Relaxed structures: amorphous Ti48Ta25Nb7Te20 oxide

A learned potential made each cell by melting and quenching, and DFT then relaxed it at 0 K.

A cell of the glass, with its volume free (Nb2O67Ta8Te6Ti15), relaxed in r2SCAN+rVV10:
98
Lattice="10.8725 0 0 0 10.8725 0 0 0 10.8725" pbc="T T T"
Ti 4.112 0.661 0.043
O 6.811 4.096 0.171
O 9.449 4.853 0.372
O 8.688 2.315 0.47
Ta 1.395 9.878 0.613
Ta 6.323 6.004 0.742
O 5.51 7.786 0.722
Ti 7.272 1.253 0.8
O 5.319 1.533 0.94
O 10.784 8.674 0.892
O 3.014 3.258 1.018
O 2.44 6.119 0.981
O 0.429 2.958 1.153
O 4.766 5.089 1.222
O 3.414 10.44 1.404
Ti 8.335 3.887 1.546
O 7.57 10.408 1.457
O 7.508 5.671 2.089
O 0.966 0.028 2.184
Te 9.664 7.877 2.201
O 7.076 2.414 2.348
O 2.154 8.583 2.355
Ta 1.765 2.942 2.458
O 0.047 6.547 2.526
Ta 2.032 6.665 2.748
Te 6.349 9.835 2.856
O 1.638 4.643 3.121
O 9.278 0.839 3.174
O 2.941 1.477 3.196
O 9.08 3.538 3.155
Ti 2.827 10.224 3.188
O 7.31 8.335 3.454
O 3.669 6.399 3.613
O 10.248 9.018 3.635
Ti 10.699 0.05 3.877
Ti 8.02 1.934 3.888
O 0.553 2.287 4.024
O 6.924 0.258 4.09
Te 4.622 2.091 4.148
O 4.037 3.843 4.061
O 9.068 6.701 4.415
O 4.181 9.808 4.354
O 1.683 10.537 4.604
O 1.396 7.379 4.701
O 6.452 2.78 4.947
Te 10.438 3.714 4.886
O 6.153 5.82 5.005
Ti 4.065 5.524 5.211
Nb 7.375 7.223 5.241
Ti 10.495 7.464 5.371
O 8.985 2.615 5.459
O 10.404 0.015 5.678
O 6.279 8.573 5.802
O 3.835 1.859 5.901
O 2.439 5.347 6.057
O 4.034 7.268 6.088
O 8.892 8.501 6.162
Ti 4.608 9.236 6.188
Te 6.775 3.959 6.419
Ti 1.214 10.35 6.372
O 10.856 6.137 6.5
Ti 2.199 7.398 6.512
O 0.372 3.513 6.619
O 4.892 4.342 6.683
O 2.798 9.276 6.708
O 0.473 8.658 6.76
O 5.336 10.773 6.899
O 7.834 6.327 7.039
O 6.171 2.496 7.6
O 1.511 0.705 7.671
Nb 4.098 2.533 7.669
Ta 1.163 4.902 7.747
Te 9.292 9.376 7.807
O 2.563 3.463 7.898
O 1.944 6.626 8.15
O 4.966 8.762 8.337
O 7.511 9.769 8.357
O 7.713 4.214 8.605
Ti 5.888 10.575 8.598
Ta 8.598 5.996 8.707
O 10.32 5.076 8.79
O 9.414 7.786 8.799
O 4.222 1.104 8.933
Ti 0.877 1.021 9.326
O 10.62 2.419 9.352
Ti 6.519 3.119 9.523
O 4.685 3.65 9.517
O 6.838 1.274 9.756
O 4.265 6.313 9.782
O 1.595 4.507 9.871
O 7.357 6.494 10.029
O 0.171 10.383 9.996
Ta 4.383 8.193 10.051
O 2.64 8.779 10.393
O 5.17 10.09 10.376
Ti 10.752 3.837 10.481
O 2.148 0.843 10.637
Ta 3.401 4.787 10.773

A cell of the glass, with its volume free (Nb2O69Ta8Te7Ti15), relaxed in r2SCAN+rVV10:
101
Lattice="10.9891 0 0 0 10.9891 0 0 0 10.9891" pbc="T T T"
O 2.272 3.003 0.101
Ta 9.405 5.088 0.272
O 9.34 8.604 0.326
O 0.711 9.64 0.314
Ta 2.987 6.521 0.435
O 3.039 0.38 0.455
O 5.344 9.774 0.468
O 9.609 3.309 0.743
Te 7.674 9.497 0.692
O 4.756 7.102 0.843
Ti 1.285 0.246 0.93
O 7.596 5.088 0.938
O 4.907 1.935 1.086
Te 6.315 3.613 1.165
Ti 10.85 7.938 1.27
O 8.94 0.781 1.372
O 1.607 7.258 1.417
O 10.127 6.196 1.535
Ti 4.876 0.122 1.711
O 3.423 5.284 1.942
O 7.309 8.439 2.149
O 6.541 0.248 2.346
O 7.233 2.803 2.578
O 1.049 0.227 2.742
O 10.751 8.741 2.807
Te 4.759 5.954 3.104
Ta 8.196 1.16 3.194
O 4.045 10.497 3.201
O 9.7 2.216 3.717
O 8.67 10.332 3.675
O 3.72 7.356 3.764
O 8.329 6.958 3.979
Te 1.455 7.02 4.121
O 2.028 8.945 4.059
Nb 7.697 8.725 4.171
O 4.189 4.608 4.337
Te 0.519 10.168 4.258
O 1.422 3.827 4.455
O 10.264 5.306 4.622
O 5.88 8.72 4.6
Ti 4.137 9.422 4.731
Ti 10.659 3.431 4.763
O 7.196 1.155 4.894
O 0.098 7.827 5.248
Te 5.492 1.875 5.258
O 1.836 0.038 5.456
O 6.454 3.62 5.464
Ti 2.829 4.383 5.525
O 2.155 6.129 5.618
Ta 9.45 6.722 5.591
O 8.59 8.546 5.843
O 4.825 10.876 5.772
O 0.293 2.094 6.005
O 3.047 2.55 6.125
O 9.398 3.582 6.25
O 3.377 8.721 6.303
O 8 5.894 6.618
Ti 7.576 4.073 6.753
Ta 1.97 1.271 6.926
O 9.337 0.397 6.982
O 3.862 4.853 7.139
O 5.501 1.763 7.173
Ti 9.876 2.105 7.368
O 10.41 6.411 7.378
O 7.893 2.496 7.737
O 6.761 10.167 7.713
O 3.066 10.892 7.769
Ti 5.017 10.862 7.767
O 1.147 4.211 8.028
Ti 2.795 8.821 7.992
O 2.177 7.063 8.05
O 0.557 1.461 8.272
O 6.381 4.286 8.264
Ti 8.427 10.541 8.258
O 1.003 9.444 8.385
Ta 0.726 6.036 8.608
O 9.077 8.697 8.603
Te 7.698 7.29 8.681
O 4.595 9.201 8.669
O 2.711 2.231 8.837
Ta 4.593 4.998 8.777
Ti 6.424 2.321 8.961
O 9.9 2.799 9.213
O 5.336 6.666 9.162
O 5.124 0.956 9.362
O 7.726 0.865 9.506
Nb 1.02 2.991 9.594
O 8.672 5.999 9.611
Ti 10.787 9.184 9.632
O 9.769 10.83 9.755
O 2.965 5.343 9.922
O 4.913 3.427 9.96
O 0.206 7.355 10.007
O 0.208 4.806 10.22
O 3.083 8.112 10.28
O 6.967 8.218 10.281
Ti 4.918 8.363 10.34
Ti 3.675 1.991 10.504
Ta 9.206 1.611 10.682
O 7.288 2.722 10.747
O 0.272 1.471 10.968

A cell of the glass, with its volume free (Nb2O67Ta8Te6Ti15), relaxed in r2SCAN+rVV10:
98
Lattice="10.873 0 0 0 10.873 0 0 0 10.873" pbc="T T T"
O 10.421 2.217 0.075
O 4.276 6.679 0.105
Ti 5.185 8.459 0.29
O 2.652 2.51 0.391
O 7.588 4.821 0.389
O 6.642 7.118 0.419
O 10.259 5.751 0.477
Ta 8.564 6.819 0.683
O 8.985 0.37 1.018
Ti 2.576 7.244 1.108
O 3.575 8.92 1.086
O 6.055 0.523 1.233
O 8.69 8.619 1.156
Ti 7.543 10.215 1.452
O 0.875 0.399 1.716
O 9.056 3.291 1.921
O 3.491 0.516 1.988
Ta 10.341 1.649 1.968
O 1.336 8.399 1.966
O 5.553 5.161 2.077
O 6.546 2.858 2.189
O 2.718 5.777 2.221
O 5.998 8.889 2.212
Ti 2.47 2.088 2.288
O 8.446 6.098 2.447
O 0.825 2.91 2.548
Ti 7.565 4.378 2.518
Ta 2.264 10.039 2.636
Te 5.811 1.328 2.933
O 3.646 3.219 3
Ti 4.103 5.044 3.195
O 7.517 0.359 3.279
Te 10.394 8.292 3.256
O 9.931 1.157 3.82
Ti 5.151 8.643 3.77
O 3.343 9.052 3.787
O 2.012 0.77 3.978
O 4.542 6.774 4
O 0.609 9.658 3.989
Te 0.409 5.062 4.169
O 7.591 4.226 4.295
O 0.334 6.986 4.409
O 8.923 8.844 4.364
O 5.341 10.355 4.524
O 2.105 5.06 4.936
Ti 8.43 0.867 5.068
O 6.4 7.922 5.09
O 4.736 4.489 5.194
O 6.632 1.818 5.338
Nb 0.613 0.576 5.35
Ti 5.312 6.304 5.663
O 0.52 2.279 5.944
O 10.637 4.951 5.935
Ti 7.917 8.61 5.878
O 4.039 1.734 5.987
O 8.847 2.551 5.972
Ti 7.314 3.679 6.022
O 9.754 10.834 5.973
O 7.341 10.405 6.098
Nb 5.401 0.383 6.193
O 6.844 5.626 6.32
O 8.989 7.294 6.65
O 4.054 9.826 6.663
Ta 4.151 3.431 6.868
O 2.149 7.465 6.941
O 1.285 10.521 6.929
Ti 1.571 5.657 6.957
O 4.735 7.101 7.125
Ta 10.231 3.348 7.368
O 5.895 3.388 7.37
O 8.533 4.473 7.431
O 3.241 5.052 7.366
O 1.095 3.925 7.802
O 7.063 8.246 7.768
Ta 3.591 8.464 7.777
Ta 7.931 6.342 7.937
O 5.807 0.278 8.065
O 10.009 1.729 8.256
Te 0.513 9.402 8.3
O 0.467 6.266 8.443
O 3.481 2.587 8.546
Ti 6.765 9.744 8.814
O 6.315 5.742 9.029
O 2.22 9.15 9.029
O 8.418 10.434 8.98
O 9.928 4.175 9.328
O 4.827 8.767 9.303
O 8.719 6.832 9.554
O 0.151 10.603 9.677
Ti 9.47 0.845 9.762
O 8.031 2.209 10.044
Te 0.694 5.206 10.005
Te 4.106 2.009 10.21
O 4.971 3.66 10.52
O 1.602 6.881 10.589
O 6.666 9.608 10.678
Ti 8.947 3.463 10.788
Ta 5.723 5.4 10.762

A cell of the glass, with its volume free (Nb3O67Ta7Te6Ti15), relaxed in r2SCAN+rVV10:
98
Lattice="10.7481 0 0 0 10.7481 0 0 0 10.7481" pbc="T T T"
O 8.951 8.538 0.044
O 8.536 5.949 0.138
O 6.456 2.749 0.187
O 3.911 5.208 0.35
Ta 0.127 8.419 0.648
O 5.967 0.233 0.744
O 6.062 6.977 0.742
Ti 4.29 7.146 0.903
Ti 8.412 10.14 1.012
Te 0.46 2.858 1.196
O 0.785 4.748 1.178
Ti 7.812 7.225 1.269
O 10.209 10.121 1.478
Ti 4.438 10.175 1.478
O 2.996 0.434 1.618
O 4.522 2.772 1.68
Ti 6.335 1.989 1.827
O 1.673 8.529 1.824
O 10.183 7.077 1.907
O 7.537 8.94 2.012
O 8.046 1.058 2.171
O 4.448 8.52 2.341
O 1.839 2.596 2.458
O 3.371 6.421 2.466
O 9.929 3.139 2.567
O 7.947 6.119 2.799
O 6.919 3.43 2.866
O 5.082 0.712 3.047
Ti 3.411 1.818 2.951
Ta 0.243 5.754 3.121
Ta 2.742 8.031 3.405
Ti 9.171 1.641 3.543
O 1.795 4.905 3.655
O 5.443 5.616 3.733
O 0.957 7.292 3.921
Te 7.14 4.924 3.993
Te 0.378 10.099 4.036
O 0.216 1.23 4.124
O 3.912 3.383 4.088
Ti 3.631 5.219 4.092
O 9.203 10.295 4.057
O 3.229 9.646 4.217
O 6.545 9.839 4.469
O 9.951 5.07 4.585
O 3.169 1.261 4.839
O 8.271 2.234 4.915
O 3.302 7.012 5.011
Nb 4.862 10.55 5.018
Ti 8.055 9.372 5.354
O 9.541 8.079 5.47
Ti 2.945 2.905 5.754
O 0.745 9.701 5.825
O 1.113 3.206 5.877
O 5.676 1.257 5.954
O 3.408 4.743 5.972
O 7.196 8.095 6.339
O 6.612 3.821 6.444
Te 10.662 4.583 6.357
O 1.047 6.067 6.356
O 4.839 9.325 6.374
Ti 7.198 2.103 6.515
O 8.311 0.018 6.629
O 5.257 6.273 6.812
Ti 3.221 6.476 6.908
Nb 10.671 7.949 6.946
Te 10.102 0.537 7.349
O 9.041 2.308 7.409
O 3.273 2.378 7.491
O 1.857 7.99 7.616
Ta 5.93 8.176 7.708
Nb 6.374 5.097 7.928
O 9.728 6.615 7.95
O 10.056 9.388 7.985
O 4.124 7.706 8.287
O 6.845 1.871 8.418
O 2.81 5.479 8.404
O 3.155 10.524 8.442
O 8.167 4.517 8.497
O 6.806 6.827 8.74
O 6.177 9.766 8.764
Te 2.656 1.582 9.065
O 5.284 4.25 9.057
O 0.545 4.45 9.073
O 10.173 1.093 9.184
Ta 2.773 8.832 9.197
Ti 8.635 2.235 9.332
Ta 9.612 5.363 9.519
Ti 6.189 0.614 9.619
O 4.4 1.626 9.821
O 1.145 9.322 10.006
Ta 2.029 5.356 10.073
O 7.998 0.602 10.217
O 2.68 3.366 10.229
O 0.365 6.661 10.217
O 9.397 3.446 10.439
O 2.743 7.164 10.445
Ti 4.608 3.515 10.716
O 4.126 9.108 10.673

A cell of the glass, with its volume free (Nb2O67Ta8Te6Ti15), relaxed in r2SCAN+rVV10:
98
Lattice="11.0273 0 0 0 11.0273 0 0 0 11.0273" pbc="T T T"
Ti 4.166 7.052 0.078
Nb 9.404 7.214 0.208
O 5.776 7.979 0.608
O 6.138 4.457 0.73
O 2.916 3.682 0.782
O 3.007 8.386 0.763
O 7.101 10.275 0.823
Ta 5.96 0.898 0.859
Ti 1.105 3.319 1.072
O 8.405 5.764 1.09
O 4.587 10.689 1.332
O 9.125 1.165 1.36
O 4.066 5.96 1.459
Ta 2.759 10.072 1.45
Nb 4.555 3.87 1.567
O 10.772 7.185 1.556
O 8.437 8.223 1.907
O 10.835 4.253 1.955
Te 6.618 8.658 2.146
O 6.757 1.838 2.169
O 0.953 10.233 2.271
O 1.544 2.02 2.478
Ti 9.268 4.883 2.479
O 4.197 2.282 2.634
O 6.351 6.816 2.942
Ti 8.546 1.676 3.085
O 8.518 3.48 3.292
O 4.515 4.545 3.393
Te 10.327 7.861 3.351
O 3.063 10.701 3.364
Ti 4.711 6.446 3.518
O 3.915 8.156 3.538
Ta 1.018 0.576 3.67
O 1.891 4.409 3.676
O 9.377 6.26 3.735
O 10.25 1.019 3.821
Ti 3.033 2.92 3.937
O 0.899 6.968 3.984
O 7.546 0.885 4.387
Ta 3.255 9.438 4.829
O 2.157 1.637 4.888
Te 1.393 5.49 5.147
O 1.376 10.113 5.186
O 5.171 6.438 5.296
O 7.655 7.816 5.409
O 10.881 4.528 5.489
Te 7.167 6.015 5.599
O 10.248 8.579 5.554
O 3.562 3.635 5.699
O 2.56 8.039 5.96
O 4.374 10.325 5.965
Ti 7.615 1.135 6.174
O 8.338 2.827 6.316
Ti 8.645 9.135 6.409
O 6.978 10.14 6.361
O 9.134 0.194 6.648
O 11.021 2.218 6.657
O 8.83 5.557 6.752
Ta 0.902 8.735 6.774
Ti 9.863 3.653 6.969
Te 2.817 2.908 7.267
O 6.538 6.101 7.425
O 6.263 1.245 7.522
O 0.431 7.014 7.471
Ti 5.546 10.202 7.538
O 10.839 9.954 7.696
O 2.11 4.58 7.835
O 8.787 8.159 7.84
O 4.979 8.414 7.824
Ta 10.543 0.848 7.911
Te 4.738 6.567 7.901
Ti 9.526 6.467 8.184
O 2.147 9.272 8.237
O 4.346 3.199 8.314
O 10.519 4.818 8.352
O 1.338 0.917 8.535
O 4.29 0.201 8.708
O 9.583 2.413 8.663
O 6.752 9.896 8.979
Ti 5.764 2.23 9.051
O 6.785 3.685 9.137
Ti 2.587 10.755 9.12
Ta 1.2 5.709 9.227
O 9.579 0.201 9.65
O 8.376 6.216 9.685
O 5.326 6.309 9.702
O 2.768 6.65 9.724
O 10.788 6.919 9.893
Ti 7.945 10.303 10.141
O 7.239 1.197 10.306
Ti 7.371 4.791 10.473
O 8.93 8.804 10.498
O 1.013 4.617 10.627
Ta 9.429 1.917 10.682
O 4.977 2.18 10.87
O 2.28 10.961 10.925
O 0.236 2.162 11.014
O 8.668 3.594 10.965

A cell of the glass, with its volume free (Nb2O69Ta8Te7Ti15), relaxed in r2SCAN+rVV10:
101
Lattice="11.0099 0 0 0 11.0099 0 0 0 11.0099" pbc="T T T"
O 3.703 10.949 0.038
O 10.643 3.611 0.296
O 3.972 4.514 0.613
O 9.199 5.932 0.581
Ti 3.701 9.204 0.617
O 7.872 10.032 0.715
O 3.621 7.233 0.829
O 6.355 5.403 1.036
O 1.498 5.285 1.105
Te 5.975 1.168 1.186
O 2.017 9.551 1.483
O 0.131 7.488 1.649
Te 1.914 3.427 1.821
O 10.407 10.388 1.759
O 7.713 1.222 1.95
Ti 9.9 4.524 1.871
O 4.889 9.453 1.914
O 5.503 2.711 2.207
O 8.471 3.595 2.199
Ti 5.096 4.465 2.155
Ti 8.698 10.446 2.441
Ta 0.57 9.066 2.586
O 0.322 3.644 2.766
O 2.32 1.616 2.892
O 3.193 4.223 3.069
O 9.593 5.845 3.183
Te 5.978 8.526 3.224
O 9.267 8.648 3.234
O 6.966 10.076 3.346
Ti 8.336 2.334 3.601
O 5.912 5.241 3.612
O 9.151 0.681 3.859
O 1.838 8.207 3.872
O 0.277 10.079 4.24
Ta 9.02 7.112 4.352
O 4.531 0.762 4.454
O 4.647 8.734 4.547
Te 2.382 0.815 4.57
O 9.486 3.307 4.606
O 6.902 2.676 4.7
O 0.55 1.529 5.01
O 3.301 6.182 5.005
O 7.283 8.004 4.99
Ti 2.96 4.423 5.081
Ti 3.067 7.942 5.118
O 4.754 3.688 5.165
O 1.156 4.221 5.188
Ti 6.482 4.564 5.245
O 7.942 5.708 5.401
Ti 10.341 10.979 5.467
O 10.372 7.208 5.606
O 2.951 2.281 5.684
Ta 5.221 1.86 5.763
Ta 10.811 3.139 5.949
O 8.884 10.111 6.132
O 6.554 0.584 6.44
O 5.632 5.886 6.493
O 9.498 1.546 6.632
Ti 6.952 7.204 6.623
O 2.839 8.411 6.924
O 10.099 4.628 7.006
O 0.45 10.639 6.989
O 6.395 3.514 7.129
O 3.234 4.444 7.054
Ta 8.159 0.392 7.417
O 1.27 6.174 7.353
Ta 10.307 6.511 7.438
O 4.374 1.577 7.488
O 1.041 2.643 7.461
O 5.807 8.345 7.476
O 8.46 7.082 7.673
Nb 2.861 2.71 8.013
Ti 4.632 5.256 8.051
O 0.116 8.18 8.159
Ti 1.938 7.501 8.26
Te 5.018 9.757 8.449
O 7.785 1.834 8.642
Ti 0.051 10.174 8.635
O 9.14 10.264 8.74
Ta 6.614 3.246 9.028
O 4.506 3.65 9.004
O 3.503 6.367 8.983
O 6.76 10.299 8.983
O 6.204 5.411 9.16
O 10.399 5.741 9.358
O 2.609 1.58 9.473
Te 10.862 3.796 9.466
O 1.735 4.147 9.546
O 0.105 0.736 9.64
O 1.739 9.844 9.635
O 8.108 4.13 9.869
O 4.609 8.725 9.936
O 1.425 7.141 10.188
Ti 8.162 9.303 10.156
O 7.351 7.662 10.283
O 9.895 8.574 10.459
Te 1.746 0.432 10.728
O 6.108 2.212 10.653
Ta 7.462 5.815 10.658
Nb 2.862 5.877 10.901
Ti 10.701 7.092 10.953
